Relaxed surfaces of RuIr2 (P-3m1)

Miller indices refer to the conventional cell with roughly a = 2.7 Å, c = 6.6 Å. A slab's termination, or an adsorbate's site, needn't be the most stable one. Unless it was free, the lattice is the bulk crystal's, which may come from another functional.

A (21-32) slab (48 Ir and 24 Ru atoms), relaxed in r2SCAN:
72
Lattice="7.1634 0 0 -3.0889 13.7005 0 0 0 24.6723" pbc="T T F"
Ir -0.989 4.542 7.432
Ir 1.008 11.418 7.402
Ru -3.075 13.657 7.438
Ir 4.655 0.178 8.187
Ru 0.43 2.481 8.163
Ir 3.624 4.8 8.214
Ir -0.496 7.003 8.198
Ru 2.501 9.408 8.194
Ir -1.522 11.692 8.153
Ir 2.047 0.477 8.884
Ir 5.096 2.708 8.881
Ru 1.058 5.038 8.929
Ir 4.052 7.312 8.949
Ir 0.001 9.545 8.905
Ru 3.094 11.836 8.864
Ir 2.519 2.949 9.688
Ru 1.545 7.535 9.71
Ir 4.573 9.803 9.691
Ru 6.624 0.722 9.796
Ir 0.526 12.112 9.836
Ir 5.645 5.265 9.85
Ru -0.006 3.186 10.615
Ir 3.014 5.521 10.64
Ir -1.019 7.788 10.646
Ru 1.999 10.035 10.638
Ir -2.093 12.358 10.641
Ir 4.113 0.938 10.666
Ir 1.511 1.162 11.469
Ir 4.628 3.414 11.489
Ru 0.51 5.702 11.51
Ir 3.553 8.014 11.469
Ir -0.505 10.267 11.509
Ru 2.55 12.554 11.503
Ir 2.009 3.656 12.29
Ru 1.025 8.211 12.293
Ir 4.05 10.516 12.298
Ru 6.138 1.375 12.379
Ir 5.154 5.931 12.382
Ir 0.024 12.771 12.374
Ir 3.611 1.572 13.203
Ru -0.51 3.884 13.163
Ir 2.535 6.172 13.184
Ir -1.511 8.424 13.203
Ru 1.525 10.733 13.169
Ir -2.584 13.02 13.163
Ir 1.019 1.798 14.026
Ir 4.15 4.066 14.032
Ir 3.05 8.649 14.006
Ir -0.996 10.929 14.031
Ru 2.076 13.252 14.034
Ru 0.006 6.401 14.057
Ir 1.518 4.322 14.822
Ir 3.548 11.175 14.836
Ru 0.539 8.865 14.876
Ru 5.618 2.052 14.962
Ir 4.645 6.637 14.984
Ir -0.499 13.484 14.981
Ir 3.112 2.275 15.723
Ru 6.105 4.548 15.743
Ir -0.001 0.041 15.768
Ir 2.068 6.879 15.792
Ir -2.047 9.11 15.788
Ru 0.981 11.451 15.808
Ru 4.662 0.178 16.478
Ir 0.496 2.584 16.475
Ir 3.54 4.787 16.459
Ru -0.43 7.105 16.509
Ir 2.508 9.408 16.485
Ir -1.567 11.595 16.519
Ir 0.989 5.045 17.24
Ru -0.014 9.63 17.235
Ir 3.067 11.869 17.27

A (20-23) slab (20 Ir and 10 Ru atoms), relaxed in r2SCAN with the first 12 atoms held:
30
Lattice="2.7012 0 0 1.3506 15.0107 0 0 0 24.3985" pbc="T T F"
Ir 2.701 9.077 10.312
Ir 2.701 6.33 10.624
Ru 2.701 3.677 10.985
Ir 2.701 1.024 11.346
Ir 1.351 13.289 11.658
Ru 1.351 10.636 12.019
Ir 1.351 7.983 12.38
Ir 1.351 5.237 12.692
Ru 1.351 2.584 13.053
Ir 2.701 14.941 13.414
Ir 2.701 12.195 13.726
Ru 2.701 9.542 14.087
Ir 2.701 3.194 7.346
Ir 2.701 0.497 7.63
Ru 1.351 12.82 7.97
Ir 1.351 10.16 8.318
Ir 1.351 7.451 8.669
Ru 1.351 4.76 8.911
Ir 1.351 2.085 9.294
Ir 2.701 14.356 9.566
Ru 2.701 11.737 9.898
Ir 2.701 6.89 14.48
Ir 2.701 4.147 14.768
Ru 2.701 1.514 15.143
Ir 1.351 13.812 15.508
Ir 1.351 11.101 15.706
Ru 1.351 8.481 16.042
Ir 1.351 5.749 16.424
Ir 1.351 3.047 16.756
Ru 1.351 0.414 17.007

A (21-34) slab (56 Ir and 28 Ru atoms), relaxed in r2SCAN:
84
Lattice="8.1183 0 0 2.7256 13.2372 0 0 0 25.3434" pbc="T T F"
Ru 10.805 13.157 7.406
Ir 8.631 11.763 7.646
Ir 3.134 5.149 7.653
Ir 0.918 3.69 7.874
Ir 6.373 10.314 7.892
Ru 6.824 2.183 8.106
Ru 4.098 8.826 8.137
Ir 4.538 0.717 8.343
Ir 1.871 7.342 8.355
Ir 4.946 12.49 8.523
Ir 7.701 5.872 8.596
Ru 5.372 4.422 8.814
Ru 2.709 11.023 8.791
Ir 3.186 2.926 9.005
Ir 8.623 9.54 8.994
Ir 0.904 1.465 9.241
Ir 6.306 8.063 9.214
Ru 6.738 0.057 9.547
Ru 4.079 6.667 9.516
Ir 1.836 5.178 9.871
Ir 7.256 11.803 9.874
Ir 7.621 3.682 10.063
Ir 4.945 10.315 10.055
Ru 5.418 2.243 10.261
Ru 2.707 8.828 10.32
Ir 3.174 0.764 10.587
Ir 8.59 7.388 10.615
Ir 6.286 5.877 10.799
Ir 3.597 12.498 10.833
Ru 4.076 4.389 11.101
Ru 9.516 10.996 11.102
Ir 1.837 2.95 11.407
Ir 7.267 9.563 11.384
Ir 7.648 1.461 11.627
Ir 4.96 8.082 11.609
Ru 5.413 0 11.937
Ru 2.73 6.616 11.9
Ir 8.623 5.169 12.186
Ir 5.927 11.797 12.194
Ir 6.314 3.673 12.403
Ir 3.619 10.289 12.409
Ru 4.066 2.215 12.67
Ru 9.503 8.825 12.674
Ir 1.832 0.751 12.934
Ir 7.256 7.367 12.94
Ir 10.368 12.481 13.149
Ir 4.947 5.871 13.157
Ru 2.721 4.424 13.443
Ru 8.156 11.04 13.406
Ir 8.609 2.958 13.734
Ir 5.922 9.58 13.716
Ir 3.614 8.09 13.937
Ir 6.303 1.478 13.959
Ru 4.053 0.044 14.242
Ru 1.375 6.652 14.243
Ir 7.284 5.163 14.545
Ir 4.58 11.779 14.51
Ir 4.98 3.653 14.728
Ir 2.277 10.276 14.756
Ru 2.744 2.213 15.023
Ru 8.152 8.798 15.083
Ir 0.506 0.725 15.288
Ir 5.948 7.359 15.28
Ir 3.616 5.863 15.472
Ir 9.039 12.475 15.47
Ru 1.372 4.374 15.827
Ru 6.831 10.984 15.796
Ir 7.264 2.978 16.13
Ir 4.547 9.576 16.102
Ir 4.946 1.501 16.349
Ir 2.266 8.114 16.339
Ru 8.197 6.618 16.529
Ru 2.742 0.017 16.553
Ir 5.868 5.168 16.747
Ir 3.231 11.788 16.821
Ir 3.58 3.698 16.989
Ir 9.031 10.323 17
Ru 1.354 2.215 17.206
Ru 6.745 8.857 17.238
Ir 7.197 0.726 17.451
Ir 4.533 7.35 17.47
Ir 2.317 5.891 17.69
Ir 7.664 12.514 17.697
Ru 5.49 11.12 17.937

A (21-33) slab (26 Ir and 13 Ru atoms), relaxed in r2SCAN with the first 15 atoms held:
39
Lattice="7.1468 0 0 0.5105 7.1451 0 0 0 25.3536" pbc="T T F"
Ru 1.531 4.519 10.755
Ir 5.615 6.759 11.015
Ir 2.042 1.951 11.315
Ru 6.126 4.191 11.576
Ir 3.063 6.431 11.836
Ir 6.636 1.623 12.136
Ru 3.573 3.863 12.397
Ir 0.51 6.102 12.657
Ir 4.084 1.295 12.957
Ru 1.021 3.534 13.218
Ir 5.105 5.774 13.478
Ir 1.531 0.967 13.778
Ru 5.615 3.206 14.039
Ir 2.552 5.446 14.299
Ir 6.126 0.638 14.599
Ir 0.512 3.567 7.402
Ir 1.043 0.993 7.914
Ir 5.148 3.264 8.165
Ru 1.989 5.513 8.388
Ir 5.643 0.636 8.671
Ir 2.61 2.925 8.803
Ru 6.622 5.177 9.126
Ir 3.102 0.251 9.33
Ir 7.137 2.593 9.722
Ru 4.06 4.867 9.9
Ir 1.019 7.069 10.211
Ir 4.564 2.269 10.521
Ru 3.039 2.88 14.87
Ir 7.149 5.125 15.098
Ir 3.566 0.261 15.479
Ru 0.552 2.586 15.67
Ir 4.564 4.786 15.973
Ir 1.562 7.096 16.272
Ru 5.08 2.207 16.483
Ir 2.016 4.46 16.674
Ir 6.183 6.731 16.98
Ru 2.501 1.905 17.165
Ir 6.598 4.088 17.44
Ru 7.071 1.575 17.915

A (10-10) slab (14 Ir and 7 Ru atoms), relaxed in r2SCAN with the first 9 atoms held:
21
Lattice="2.7012 0 0 0 6.6345 0 0 0 30.0155" pbc="T T F"
Ir 1.351 2.176 11.889
Ir 0 4.458 12.668
Ru 1.351 0 13.448
Ir 0 2.176 14.228
Ir 1.351 4.458 15.008
Ru 0 0 15.788
Ir 1.351 2.176 16.567
Ir 0 4.458 17.347
Ru 1.351 0 18.127
Ir 1.351 2.288 7.344
Ir 0 4.442 8.068
Ru 1.351 6.622 8.755
Ir 0 2.165 9.572
Ir 1.351 4.474 10.364
Ru 0 0.01 11.065
Ir 0 2.164 18.925
Ir 1.351 4.44 19.643
Ru 0 6.633 20.495
Ir 1.351 2.177 21.278
Ir 0 4.437 21.95
Ru 1.351 6.539 22.648
